Relaxed structures: Fm-3m LaS(100) on I4/mmm La2O2Te(103)

9 cells of LaS(100) on 4 of La2O2Te(103), with [013] along [3-1-1]; the film is strained by −0.6% and −3.9% in the plane and +0.9% along its normal. The learned potential PET-MAD placed the film on the substrate, for up to three pairs of terminations. DFT then relaxed up to 6 Å on each side of the interface, with the rest of the substrate held and the rest of the film rigid, and the same atoms of each slab alone.

The interface (92 La, 56 O, 36 S and 28 Te atoms), relaxed in r2SCAN+rVV10:
212
Lattice="2.0565 8.9872 0 -16.452 0 0 0 0 44.8" pbc="T T F"
O -14.394 4.047 7.03
O -10.281 4.047 7.03
O -6.168 4.047 7.03
O -2.055 4.047 7.03
La -14.398 1.771 7.7
La -10.285 1.771 7.7
La -6.172 1.771 7.7
La -2.059 1.771 7.7
La -12.345 4.905 7.73
La -8.232 4.905 7.73
La -4.119 4.905 7.73
La -0.006 4.905 7.73
Te -14.402 7.929 7.696
Te -10.29 7.929 7.696
Te -6.176 7.929 7.696
Te -2.063 7.929 7.696
O -12.34 2.67 8.445
O -8.227 2.67 8.445
O -4.114 2.67 8.445
O -0.001 2.67 8.445
O -14.395 1.33 9.959
O -10.282 1.33 9.959
O -6.169 1.33 9.959
O -2.056 1.33 9.959
Te -14.395 5.098 10.64
Te -10.282 5.098 10.64
Te -6.169 5.098 10.64
Te -2.056 5.098 10.64
La -12.341 7.998 10.565
La -8.228 7.998 10.565
La -4.115 7.998 10.565
La -0.002 7.998 10.565
La -12.34 2.172 10.796
La -8.227 2.172 10.796
La -4.114 2.172 10.796
La -0.001 2.172 10.796
O -14.396 8.901 11.422
O -10.283 8.901 11.422
O -6.17 8.901 11.422
O -2.057 8.901 11.422
O -12.339 7.506 12.901
O -8.226 7.506 12.901
O -4.113 7.506 12.901
O 0 7.506 12.901
Te -14.396 2.307 13.648
Te -10.283 2.307 13.648
Te -6.17 2.307 13.648
Te -2.057 2.307 13.648
La -12.339 5.225 13.575
La -8.226 5.225 13.575
La -4.113 5.225 13.575
La 0 5.225 13.575
La -14.396 8.375 13.721
La -10.283 8.375 13.721
La -6.17 8.375 13.721
La -2.057 8.375 13.721
O -14.396 6.094 14.396
O -10.283 6.094 14.396
O -6.17 6.094 14.396
O -2.056 6.094 14.396
O -12.339 4.683 15.892
O -8.226 4.683 15.892
O -4.113 4.683 15.892
O 0 4.683 15.892
La -12.339 2.402 16.566
La -8.226 2.402 16.566
La -4.113 2.402 16.566
La 0 2.402 16.566
Te -12.339 8.47 16.639
Te -8.226 8.47 16.639
Te -4.113 8.47 16.639
Te 0 8.47 16.639
La -14.396 5.552 16.712
La -10.283 5.552 16.712
La -6.17 5.552 16.712
La -2.057 5.552 16.712
O -14.396 3.271 17.387
O -10.283 3.271 17.387
O -6.169 3.271 17.387
O -2.056 3.271 17.387
O -12.339 1.859 18.882
O -8.226 1.859 18.882
O -4.113 1.859 18.882
O 0 1.859 18.882
Te -12.339 5.647 19.63
Te -8.226 5.647 19.63
Te -4.113 5.647 19.63
Te 0 5.647 19.63
La -14.396 8.565 19.557
La -10.283 8.565 19.557
La -6.169 8.565 19.557
La -2.057 8.565 19.557
La -14.396 2.728 19.703
La -10.283 2.728 19.703
La -6.17 2.728 19.703
La -2.057 2.728 19.703
O -14.396 0.447 20.378
O -10.283 0.447 20.378
O -6.17 0.447 20.378
O -2.057 0.447 20.378
O -2.067 7.983 21.842
O -14.384 8.037 21.864
O -10.259 8.032 21.888
O -6.178 7.979 21.863
La -6.176 5.693 22.508
La -2.049 5.693 22.508
La -14.394 5.761 22.539
Te -4.135 2.777 22.637
Te -0.006 2.848 22.645
La -10.291 5.763 22.568
Te -8.271 2.784 22.67
Te -12.355 2.893 22.673
La -4.111 8.819 22.696
La -8.202 8.896 22.729
La -0.012 8.893 22.682
La -12.33 8.962 22.694
O -4.123 6.509 23.321
O -0.015 6.601 23.31
O -8.213 6.564 23.403
O -12.323 6.666 23.361
O -2.075 5.099 24.839
O -6.193 5.04 24.851
O -14.448 5.319 24.88
O -10.295 5.305 24.973
Te -16.415 0.088 25.491
La -6.23 2.756 25.46
Te -2.018 8.867 25.51
Te -12.239 0.139 25.569
La -2.069 2.826 25.606
La -4.08 5.925 25.627
La -0.035 6.165 25.626
La -14.472 3.08 25.695
La -10.503 3.09 25.698
La -8.13 5.975 25.655
La -12.361 6.35 25.66
Te -6.048 8.742 25.662
O -8.308 3.45 26.311
O -4.193 3.564 26.348
O -0.121 3.887 26.428
O -12.55 4.128 26.46
La -8.254 2.282 28.641
S -2.909 5.815 28.593
S 0.92 6.61 28.611
S -2.026 1.746 28.654
S -14.618 2.531 28.727
S -6.795 4.868 28.672
S -11.737 7.494 28.695
La -16.149 0.088 28.768
S -5.865 0.853 28.798
La -12.246 0.986 28.833
La -4.381 3.345 28.773
S -10.691 3.558 28.839
La -0.505 4.157 28.832
La -1.47 8.285 28.785
La -13.106 4.968 28.88
La -5.334 7.376 28.899
S -7.762 8.697 28.907
La -9.276 6.175 29.078
S -16.095 0.162 31.735
La -2.02 1.695 31.713
S -8.291 2.206 31.685
La -14.618 2.65 31.75
La -6.796 4.729 31.711
La -2.919 5.724 31.674
La 0.933 6.657 31.673
La -11.654 7.629 31.715
S -1.435 8.201 31.739
La -5.88 0.727 31.756
S -12.22 1.155 31.763
S -4.402 3.223 31.753
La -10.715 3.652 31.774
S -0.55 4.177 31.777
S -13.134 5.137 31.784
S -5.311 7.218 31.784
La -7.74 8.678 31.799
S -9.229 6.161 31.852
La -16.077 0.186 34.711
S -5.91 0.686 34.705
La -12.192 1.185 34.711
S -2.026 1.685 34.705
La -8.308 2.183 34.711
S -14.594 2.683 34.705
La -4.423 3.182 34.711
S -10.709 3.682 34.705
La -0.539 4.18 34.711
S -6.824 4.681 34.705
La -13.106 5.179 34.711
S -2.94 5.679 34.705
La -9.222 6.178 34.711
S 0.945 6.678 34.705
La -5.337 7.176 34.711
S -11.623 7.676 34.705
La -1.453 8.175 34.711
S -7.739 8.675 34.705
La -5.91 0.685 37.534
La -2.026 1.684 37.534
La -14.594 2.682 37.534
La -10.709 3.681 37.534
La -6.824 4.679 37.534
La -2.94 5.678 37.534
La 0.945 6.676 37.534
La -11.623 7.675 37.534
La -7.739 8.674 37.534
S -16.078 0.187 37.795
S -12.193 1.185 37.795
S -8.309 2.184 37.795
S -4.424 3.183 37.795
S -0.54 4.181 37.795
S -13.107 5.18 37.795
S -9.223 6.178 37.795
S -5.338 7.177 37.795
S -1.454 8.175 37.795

The strained slab of Fm-3m LaS(100) alone (36 La and 36 S atoms), relaxed in r2SCAN+rVV10:
72
Lattice="2.0565 8.9872 0 -16.452 0 0 0 0 22.4" pbc="T T F"
S -5.9 0.668 6.639
S -2.015 1.666 6.639
S -14.583 2.665 6.639
S -10.698 3.663 6.639
S -6.814 4.662 6.639
S -2.929 5.66 6.639
S 0.955 6.659 6.639
S -11.612 7.658 6.639
S -7.728 8.656 6.639
La -16.068 0.168 6.903
La -12.183 1.167 6.903
La -8.299 2.166 6.903
La -4.414 3.164 6.903
La -0.53 4.163 6.903
La -13.097 5.161 6.903
La -9.213 6.16 6.903
La -5.328 7.158 6.903
La -1.444 8.157 6.903
S -16.067 0.167 9.749
La -5.899 0.667 9.683
S -12.183 1.166 9.749
La -2.015 1.665 9.683
S -8.298 2.164 9.749
La -14.582 2.664 9.683
S -4.414 3.163 9.749
La -10.698 3.662 9.683
S -0.529 4.162 9.749
La -6.813 4.661 9.683
S -13.097 5.16 9.749
La -2.929 5.66 9.683
S -9.212 6.159 9.749
La 0.956 6.658 9.683
S -5.328 7.157 9.749
La -11.612 7.657 9.683
S -1.443 8.156 9.749
La -7.727 8.655 9.683
La -16.066 0.165 12.668
S -5.899 0.665 12.662
La -12.181 1.164 12.668
S -2.015 1.664 12.662
La -8.297 2.162 12.668
S -14.582 2.662 12.662
La -4.412 3.161 12.668
S -10.698 3.661 12.662
La -0.528 4.159 12.668
S -6.813 4.659 12.662
La -13.095 5.158 12.668
S -2.929 5.658 12.662
La -9.211 6.156 12.668
S 0.956 6.657 12.662
La -5.326 7.155 12.668
S -11.612 7.655 12.662
La -1.442 8.153 12.668
S -7.727 8.654 12.662
La -5.899 0.664 15.492
La -2.015 1.662 15.492
La -14.582 2.661 15.492
La -10.698 3.66 15.492
La -6.813 4.658 15.492
La -2.929 5.657 15.492
La 0.956 6.655 15.492
La -11.612 7.654 15.492
La -7.727 8.652 15.492
S -16.066 0.166 15.752
S -12.182 1.164 15.752
S -8.297 2.163 15.752
S -4.413 3.161 15.752
S -0.528 4.16 15.752
S -13.096 5.159 15.752
S -9.211 6.157 15.752
S -5.327 7.156 15.752
S -1.442 8.154 15.752
